Relaxed structures: GaAs0.5625Sb0.4375/AlP on Al0.0625Ga0.9375As(001)

Each layer is strained to the substrate's lattice, and an alloy is one quasirandom cell.

Bulk AlP, strained in its (001) plane (AlP), relaxed in r2SCAN+rVV10:
{"group": "I-4m2", "cell": {"a": 3.997, "c": 5.264}, "sites": [["Al", "2d", 0, 0.5, 0.75], ["P", "2b", 0, 0, 0.5]]}

A superlattice of the two layers (24 Al, 15 As, 24 Ga, 24 P and 9 Sb atoms), relaxed in r2SCAN:
96
Lattice="7.9931 0 0 0 7.9931 0 0 0 33.8698" pbc="T T T"
Ga 0.063 0.022 0.745
Ga 7.988 3.973 0.828
Ga 3.924 7.99 0.777
Ga 4 3.996 0.86
As 1.979 0.017 2.24
Sb 6.006 0.005 2.311
As 1.983 3.982 2.255
As 6.011 3.969 2.304
Ga 1.942 5.997 3.635
Ga 1.993 2 3.702
Ga 6.091 5.891 3.793
Ga 5.994 2.076 3.86
As 0.052 2.013 5.206
As 3.938 2.017 5.212
As 0.074 5.978 5.203
Sb 3.96 5.983 5.259
Ga 0.076 0.001 6.625
Ga 0.098 3.994 6.643
Ga 3.901 0.12 6.743
Ga 3.887 3.883 6.764
As 1.953 0.038 8.205
Sb 6.023 0.045 8.232
As 1.954 3.958 8.21
Sb 6.025 3.956 8.231
Ga 1.991 5.982 9.578
Ga 1.915 2.013 9.696
Ga 5.982 5.998 9.794
Ga 6.118 1.999 9.916
As 0.085 2.026 11.321
Sb 3.953 2.013 11.331
Sb 0.058 5.981 11.31
Sb 3.922 5.97 11.325
Ga 0.114 0.11 12.795
Ga 0.035 3.9 12.888
Ga 3.866 7.988 12.924
Ga 3.982 3.99 13.008
Sb 6.029 0.023 14.336
As 1.944 0.037 14.398
As 6.043 3.945 14.36
As 1.965 3.961 14.398
Ga 6.124 5.897 15.81
Ga 1.889 5.993 15.764
Ga 1.99 2.004 15.884
Ga 5.998 2.064 15.933
As 0.01 2.014 17.343
As 3.983 2.019 17.337
As 0.02 5.977 17.336
Sb 3.994 5.983 17.271
Al 7.991 0.004 18.748
Al 4.001 0.085 18.819
Al 0.017 3.992 18.78
Al 3.98 3.921 18.852
P 1.982 0.014 20.112
P 6.013 0.015 20.115
P 6.012 3.985 20.122
P 1.981 3.983 20.152
Al 1.997 6.003 21.442
Al 5.996 5.998 21.434
Al 1.98 1.991 21.468
Al 6.014 1.999 21.459
P 3.999 1.996 22.764
P 7.991 1.997 22.799
P 3.998 5.999 22.759
P 7.991 5.999 22.765
Al 3.997 0 24.091
Al -0.001 4.004 24.1
Al 3.996 3.998 24.087
Al 7.991 7.988 24.103
P 2 4 25.417
P 5.992 4 25.417
P 2 7.992 25.417
P 5.991 7.991 25.417
Al 1.998 1.998 26.74
Al 5.993 1.997 26.738
Al 1.999 5.997 26.743
Al 5.992 5.998 26.741
P 3.997 1.995 28.062
P 7.99 1.995 28.062
P 3.997 5.999 28.061
P 7.99 5.999 28.063
Al -0.001 0 29.395
Al 4.001 4 29.376
Al 7.986 3.997 29.38
Al 3.995 7.991 29.391
P 2 3.999 30.68
P 5.99 3.999 30.71
P 2 7.99 30.72
P 5.991 7.99 30.719
Al 2.009 2.02 32.011
Al 5.985 2.001 32.03
Al 1.996 5.972 32.025
Al 5.993 5.992 32.044
P 0.01 2.018 33.313
P 3.987 2.017 33.354
P 0.007 5.976 33.351
P 3.985 5.974 33.356
